Relaxed surfaces of HfC (Fm-3m)

Miller indices refer to the conventional cell with roughly a = 4.6 Å. A slab's termination, or an adsorbate's site, needn't be the most stable one. Unless it was free, the lattice is the bulk crystal's, which may come from another functional.

A (100) slab with OH added as an adsorbate (16 C, 1 H, 16 Hf and 1 O atoms), relaxed in RPBE with the first 16 atoms held:
34
Lattice="6.6162 0 0 0 6.6162 0 0 0 22.0175" pbc="T T F"
C 1.654 1.654 6.243
C 4.962 1.654 6.243
C 1.654 4.962 6.243
C 4.962 4.962 6.243
Hf 0 0 6.34
Hf 3.308 0 6.34
Hf 0 3.308 6.34
Hf 3.308 3.308 6.34
C 0 0 8.584
C 3.308 0 8.584
Hf 1.654 1.654 8.61
Hf 4.962 1.654 8.61
C 0 3.308 8.584
C 3.308 3.308 8.584
Hf 1.654 4.962 8.61
Hf 4.962 4.962 8.61
Hf 0.016 0.016 10.931
Hf 3.292 0.016 10.932
C 1.656 1.656 10.877
C 4.963 1.654 10.949
Hf 0.016 3.292 10.932
Hf 3.29 3.29 10.932
C 1.654 4.963 10.949
C 4.962 4.962 10.913
Hf 4.964 1.653 13.189
C 6.595 3.334 13.249
Hf 1.653 4.964 13.189
Hf 4.962 4.962 13.178
C 3.334 6.595 13.249
C 3.328 3.328 13.258
C 6.601 6.601 13.25
Hf 1.654 1.654 13.529
O 1.643 1.643 15.516
H 2.099 2.099 16.232

A (100) slab with OH added as an adsorbate (16 C, 1 H, 16 Hf and 1 O atoms), relaxed in RPBE with the first 16 atoms held:
34
Lattice="6.6162 0 0 0 6.6162 0 0 0 22.0175" pbc="T T F"
C 1.654 1.654 6.243
C 4.962 1.654 6.243
C 1.654 4.962 6.243
C 4.962 4.962 6.243
Hf 0 0 6.34
Hf 3.308 0 6.34
Hf 0 3.308 6.34
Hf 3.308 3.308 6.34
C 0 0 8.584
C 3.308 0 8.584
Hf 1.654 1.654 8.61
Hf 4.962 1.654 8.61
C 0 3.308 8.584
C 3.308 3.308 8.584
Hf 1.654 4.962 8.61
Hf 4.962 4.962 8.61
Hf 0.023 0 10.911
Hf 3.286 0 10.916
C 1.655 1.653 10.945
C 4.962 1.672 10.911
Hf 0.013 3.308 10.927
Hf 3.294 3.308 10.93
C 4.962 4.944 10.911
C 1.655 4.964 10.945
C 6.504 0 13.142
C 3.445 0 13.153
Hf 4.968 1.65 13.15
Hf 4.968 4.966 13.15
Hf 1.647 1.61 13.322
C 0.033 3.308 13.282
C 3.279 3.308 13.287
Hf 1.647 5.007 13.322
O 1.665 0 15.002
H 2.567 0 15.369

A (100) slab (16 C and 16 Hf atoms), relaxed in RPBE with the first 16 atoms held:
32
Lattice="6.6162 0 0 0 6.6162 0 0 0 22.0175" pbc="T T F"
C 1.654 1.654 6.243
C 4.962 1.654 6.243
C 1.654 4.962 6.243
C 4.962 4.962 6.243
Hf 0 0 6.34
Hf 3.308 0 6.34
Hf 0 3.308 6.34
Hf 3.308 3.308 6.34
C 0 0 8.584
C 3.308 0 8.584
Hf 1.654 1.654 8.61
Hf 4.962 1.654 8.61
C 0 3.308 8.584
C 3.308 3.308 8.584
Hf 1.654 4.962 8.61
Hf 4.962 4.962 8.61
Hf 0 0 10.907
Hf 3.308 0 10.907
C 1.654 1.654 10.934
C 4.962 1.654 10.934
Hf 0 3.308 10.907
Hf 3.308 3.308 10.907
C 1.654 4.962 10.934
C 4.962 4.962 10.934
Hf 1.654 1.654 13.177
Hf 4.962 1.654 13.177
Hf 1.654 4.962 13.177
Hf 4.962 4.962 13.177
C 0 0 13.276
C 3.308 0 13.275
C 0 3.308 13.275
C 3.308 3.308 13.275
